Relaxed structures from a DFT study of RuO(C2H4)F3 adsorbed on Ru(0001)

They can include metastable forms and reference structures, such as a clean host or a free molecule. Learned potentials proposed many of the starting structures, and made any amorphous part.

A slab (C2F3H4ORu65), relaxed in rev-vdW-DF2 with the first 32 atoms held:
75
Lattice="10.8425 0 0 -5.4212 9.3898 0 0 0 25" pbc="T T F"
Ru 0 1.565 6
Ru 2.711 1.565 6
Ru 5.421 1.565 6
Ru 8.132 1.565 6
Ru -1.355 3.912 6
Ru 1.355 3.912 6
Ru 4.066 3.912 6
Ru 6.777 3.912 6
Ru -2.711 6.26 6
Ru 0 6.26 6
Ru 2.711 6.26 6
Ru 5.421 6.26 6
Ru -4.066 8.607 6
Ru -1.355 8.607 6
Ru 1.355 8.607 6
Ru 4.066 8.607 6
Ru 1.355 0.783 8.138
Ru 4.066 0.783 8.138
Ru 6.777 0.783 8.138
Ru 9.487 0.783 8.138
Ru 0 3.13 8.138
Ru 2.711 3.13 8.138
Ru 5.421 3.13 8.138
Ru 8.132 3.13 8.138
Ru -1.355 5.477 8.138
Ru 1.355 5.477 8.138
Ru 4.066 5.477 8.138
Ru 6.777 5.477 8.138
Ru -2.711 7.825 8.138
Ru 0 7.825 8.138
Ru 2.711 7.825 8.138
Ru 5.421 7.825 8.138
Ru -2.706 6.226 10.223
Ru -1.326 8.625 10.235
Ru 0.004 1.56 10.274
Ru 2.716 1.561 10.287
Ru 5.418 1.57 10.288
Ru 8.134 1.554 10.28
Ru -1.346 3.921 10.285
Ru 1.366 3.907 10.266
Ru 4.072 3.911 10.281
Ru 6.772 3.912 10.273
Ru -0.003 6.248 10.284
Ru 2.718 6.263 10.267
Ru 5.432 6.257 10.3
Ru -4.061 8.617 10.276
Ru 1.369 8.602 10.27
Ru 4.074 8.607 10.276
Ru -2.635 7.8 12.249
Ru 6.778 0.783 12.326
Ru 9.441 0.813 12.326
Ru -0.01 3.15 12.317
Ru 8.139 3.096 12.325
Ru 2.711 3.156 12.328
Ru 5.446 3.17 12.335
Ru 1.366 5.472 12.331
Ru 4.043 5.455 12.336
Ru 0.041 7.823 12.311
Ru 2.701 7.827 12.325
Ru 4.054 0.733 12.367
Ru 1.329 0.853 12.374
Ru -1.371 5.481 12.369
Ru 6.743 5.456 12.397
Ru 5.365 7.804 12.398
O -2.937 6.514 13.771
F 3.675 0.042 14.402
F 1.097 0.91 14.468
F 5.412 7.608 14.54
Ru -3.576 8.383 14.501
H -2.049 7.089 16.331
C -3.073 7.462 16.41
H -3.844 6.712 16.601
C -3.319 8.822 16.621
H 2.921 0.148 16.7
H -4.3 9.165 16.961

A slab (C2F3H4ORu65), relaxed in rev-vdW-DF2 with the first 32 atoms held:
75
Lattice="10.8425 0 0 -5.4212 9.3898 0 0 0 25" pbc="T T F"
Ru 0 1.565 6
Ru 2.711 1.565 6
Ru 5.421 1.565 6
Ru 8.132 1.565 6
Ru -1.355 3.912 6
Ru 1.355 3.912 6
Ru 4.066 3.912 6
Ru 6.777 3.912 6
Ru -2.711 6.26 6
Ru 0 6.26 6
Ru 2.711 6.26 6
Ru 5.421 6.26 6
Ru -4.066 8.607 6
Ru -1.355 8.607 6
Ru 1.355 8.607 6
Ru 4.066 8.607 6
Ru 1.355 0.783 8.138
Ru 4.066 0.783 8.138
Ru 6.777 0.783 8.138
Ru 9.487 0.783 8.138
Ru 0 3.13 8.138
Ru 2.711 3.13 8.138
Ru 5.421 3.13 8.138
Ru 8.132 3.13 8.138
Ru -1.355 5.477 8.138
Ru 1.355 5.477 8.138
Ru 4.066 5.477 8.138
Ru 6.777 5.477 8.138
Ru -2.711 7.825 8.138
Ru 0 7.825 8.138
Ru 2.711 7.825 8.138
Ru 5.421 7.825 8.138
Ru 5.454 6.275 10.22
Ru 1.365 8.6 10.248
Ru 0.005 1.558 10.279
Ru 2.709 1.556 10.28
Ru 5.432 1.56 10.265
Ru 8.134 1.559 10.273
Ru -1.344 3.909 10.273
Ru 1.363 3.91 10.293
Ru 4.06 3.89 10.252
Ru 6.781 3.92 10.279
Ru -2.71 6.249 10.284
Ru 0.017 6.258 10.3
Ru 2.705 6.254 10.257
Ru -4.063 8.61 10.275
Ru -1.35 8.606 10.274
Ru 4.073 8.602 10.291
Ru 1.339 0.736 12.333
Ru 4.046 0.786 12.316
Ru 9.506 0.807 12.335
Ru -0.027 3.109 12.328
Ru 5.441 3.109 12.309
Ru 8.144 3.128 12.325
Ru -1.378 5.471 12.322
Ru 4.114 5.46 12.26
Ru -2.682 7.833 12.322
Ru 6.79 0.785 12.362
Ru 2.746 3.15 12.36
Ru 1.285 5.429 12.438
Ru 6.756 5.493 12.355
Ru -0.034 7.847 12.357
Ru 5.397 7.85 12.405
Ru 2.7 7.866 12.425
O 4.991 6.393 13.828
C 1.429 8.613 14.047
H 6.748 0.335 14.322
F 3.051 3.653 14.315
H 0.415 8.156 14.317
Ru 2.993 5.997 14.357
F 1.023 5.523 14.545
C 2.485 7.963 14.925
H 3.367 8.602 15.077
H 2.071 7.66 15.901
F 3.44 5.726 16.191

A slab (C2F3H4ORu65), relaxed in rev-vdW-DF2 with the first 32 atoms held:
75
Lattice="10.8425 0 0 -5.4212 9.3898 0 0 0 25" pbc="T T F"
Ru 0 1.565 6
Ru 2.711 1.565 6
Ru 5.421 1.565 6
Ru 8.132 1.565 6
Ru -1.355 3.912 6
Ru 1.355 3.912 6
Ru 4.066 3.912 6
Ru 6.777 3.912 6
Ru -2.711 6.26 6
Ru 0 6.26 6
Ru 2.711 6.26 6
Ru 5.421 6.26 6
Ru -4.066 8.607 6
Ru -1.355 8.607 6
Ru 1.355 8.607 6
Ru 4.066 8.607 6
Ru 1.355 0.783 8.138
Ru 4.066 0.783 8.138
Ru 6.777 0.783 8.138
Ru 9.487 0.783 8.138
Ru 0 3.13 8.138
Ru 2.711 3.13 8.138
Ru 5.421 3.13 8.138
Ru 8.132 3.13 8.138
Ru -1.355 5.477 8.138
Ru 1.355 5.477 8.138
Ru 4.066 5.477 8.138
Ru 6.777 5.477 8.138
Ru -2.711 7.825 8.138
Ru 0 7.825 8.138
Ru 2.711 7.825 8.138
Ru 5.421 7.825 8.138
Ru -1.349 8.574 10.221
Ru 0.006 1.557 10.275
Ru 2.708 1.564 10.26
Ru 5.444 1.568 10.259
Ru 8.128 1.551 10.289
Ru -1.35 3.904 10.284
Ru 1.366 3.901 10.274
Ru 4.069 3.902 10.296
Ru 6.783 3.91 10.264
Ru 0.007 6.249 10.275
Ru -2.713 6.255 10.291
Ru 2.717 6.257 10.269
Ru 5.427 6.254 10.268
Ru -4.072 8.612 10.27
Ru 1.362 8.616 10.273
Ru 4.074 8.607 10.27
Ru 4.023 0.682 12.277
Ru 9.521 0.777 12.333
Ru -0.02 3.136 12.329
Ru 8.155 3.136 12.327
Ru -1.356 5.457 12.333
Ru 1.348 5.488 12.319
Ru 4.056 5.533 12.321
Ru 6.786 5.48 12.321
Ru -2.697 7.827 12.33
Ru 0.011 7.785 12.309
Ru 2.719 7.82 12.329
Ru 5.388 7.81 12.335
Ru 1.349 0.752 12.406
Ru 6.729 0.769 12.374
Ru 2.684 3.175 12.398
Ru 5.453 3.188 12.372
O 2.832 0.404 13.87
F 5.929 0.734 14.41
Ru 4.156 1.846 14.527
F 2.571 3.089 14.534
F 5.468 3.433 14.46
H -1.808 9.377 16.429
C 3.525 1.074 16.464
H 2.521 1.469 16.64
C 4.655 1.877 16.647
H 5.649 1.437 16.745
H 4.555 2.92 16.957

A slab (C2F3H4ORu65), relaxed in rev-vdW-DF2 with the first 32 atoms held:
75
Lattice="10.8425 0 0 -5.4212 9.3898 0 0 0 25" pbc="T T F"
Ru 0 1.565 6
Ru 2.711 1.565 6
Ru 5.421 1.565 6
Ru 8.132 1.565 6
Ru -1.355 3.912 6
Ru 1.355 3.912 6
Ru 4.066 3.912 6
Ru 6.777 3.912 6
Ru -2.711 6.26 6
Ru 0 6.26 6
Ru 2.711 6.26 6
Ru 5.421 6.26 6
Ru -4.066 8.607 6
Ru -1.355 8.607 6
Ru 1.355 8.607 6
Ru 4.066 8.607 6
Ru 1.355 0.783 8.138
Ru 4.066 0.783 8.138
Ru 6.777 0.783 8.138
Ru 9.487 0.783 8.138
Ru 0 3.13 8.138
Ru 2.711 3.13 8.138
Ru 5.421 3.13 8.138
Ru 8.132 3.13 8.138
Ru -1.355 5.477 8.138
Ru 1.355 5.477 8.138
Ru 4.066 5.477 8.138
Ru 6.777 5.477 8.138
Ru -2.711 7.825 8.138
Ru 0 7.825 8.138
Ru 2.711 7.825 8.138
Ru 5.421 7.825 8.138
Ru 5.421 1.53 10.235
Ru 6.808 3.925 10.223
Ru 0.01 1.559 10.266
Ru 2.716 1.562 10.287
Ru 8.14 1.573 10.284
Ru -1.357 3.9 10.285
Ru 1.362 3.912 10.273
Ru 4.06 3.903 10.276
Ru -2.712 6.263 10.273
Ru 0.01 6.263 10.28
Ru 2.714 6.253 10.275
Ru 5.429 6.252 10.3
Ru -4.062 8.603 10.281
Ru -1.361 8.607 10.288
Ru 1.367 8.598 10.27
Ru 4.068 8.599 10.267
Ru 5.481 3.078 12.249
Ru 6.799 0.748 12.312
Ru 1.333 0.769 12.329
Ru 9.498 0.776 12.331
Ru -0.022 3.129 12.317
Ru -1.322 5.488 12.325
Ru 1.306 5.502 12.326
Ru -2.733 7.783 12.334
Ru 0.001 7.823 12.326
Ru 2.704 7.832 12.325
Ru 5.429 7.856 12.336
Ru 4.102 0.817 12.368
Ru 2.636 3.118 12.374
Ru 8.121 3.142 12.369
Ru 4.056 5.536 12.397
Ru 6.779 5.516 12.396
O 6.443 3.979 13.773
F 4.514 1.49 14.403
F 2.471 3.29 14.468
Ru 4.505 3.6 14.502
F 4.247 5.594 14.54
H 6.393 2.953 16.337
C 5.55 3.644 16.411
C 4.255 3.164 16.623
H 5.801 4.69 16.602
H 4.055 2.094 16.704
H 3.46 3.834 16.962

A slab (C2F3H4ORu65), relaxed in rev-vdW-DF2 with the first 32 atoms held:
75
Lattice="10.8425 0 0 -5.4212 9.3898 0 0 0 25" pbc="T T F"
Ru 0 1.565 6
Ru 2.711 1.565 6
Ru 5.421 1.565 6
Ru 8.132 1.565 6
Ru -1.355 3.912 6
Ru 1.355 3.912 6
Ru 4.066 3.912 6
Ru 6.777 3.912 6
Ru -2.711 6.26 6
Ru 0 6.26 6
Ru 2.711 6.26 6
Ru 5.421 6.26 6
Ru -4.066 8.607 6
Ru -1.355 8.607 6
Ru 1.355 8.607 6
Ru 4.066 8.607 6
Ru 1.355 0.783 8.138
Ru 4.066 0.783 8.138
Ru 6.777 0.783 8.138
Ru 9.487 0.783 8.138
Ru 0 3.13 8.138
Ru 2.711 3.13 8.138
Ru 5.421 3.13 8.138
Ru 8.132 3.13 8.138
Ru -1.355 5.477 8.138
Ru 1.355 5.477 8.138
Ru 4.066 5.477 8.138
Ru 6.777 5.477 8.138
Ru -2.711 7.825 8.138
Ru 0 7.825 8.138
Ru 2.711 7.825 8.138
Ru 5.421 7.825 8.138
Ru 0.004 1.565 10.274
Ru 2.713 1.574 10.285
Ru 5.423 1.559 10.266
Ru 8.138 1.557 10.264
Ru -1.348 3.91 10.257
Ru 1.368 3.901 10.283
Ru 4.078 3.912 10.252
Ru 6.781 3.9 10.284
Ru -2.703 6.259 10.278
Ru 0.008 6.253 10.27
Ru 2.714 6.255 10.272
Ru 5.427 6.26 10.276
Ru -4.06 8.598 10.267
Ru -1.345 8.603 10.272
Ru 1.36 8.602 10.264
Ru 4.067 8.601 10.275
Ru 4.096 0.746 12.316
Ru 9.454 0.746 12.326
Ru 1.352 0.762 12.34
Ru 6.767 0.767 12.328
Ru 5.427 3.14 12.316
Ru 8.108 3.135 12.32
Ru -1.389 5.499 12.323
Ru 1.354 5.498 12.345
Ru 4.104 5.508 12.317
Ru 6.774 5.474 12.325
Ru -2.701 7.811 12.319
Ru 0.001 7.833 12.326
Ru 2.711 7.834 12.323
Ru 5.418 7.807 12.324
Ru -0.101 3.094 12.398
Ru 2.795 3.109 12.407
O -0.485 3.08 14.303
F 1.39 1.075 14.409
F 1.362 5.163 14.408
F 3.468 3.096 14.467
Ru 1.354 3.121 14.588
H 2.442 1.845 16.72
C 1.519 2.426 16.682
C 1.547 3.814 16.682
H 2.494 4.356 16.72
H 0.595 1.88 16.882
H 0.647 4.398 16.881
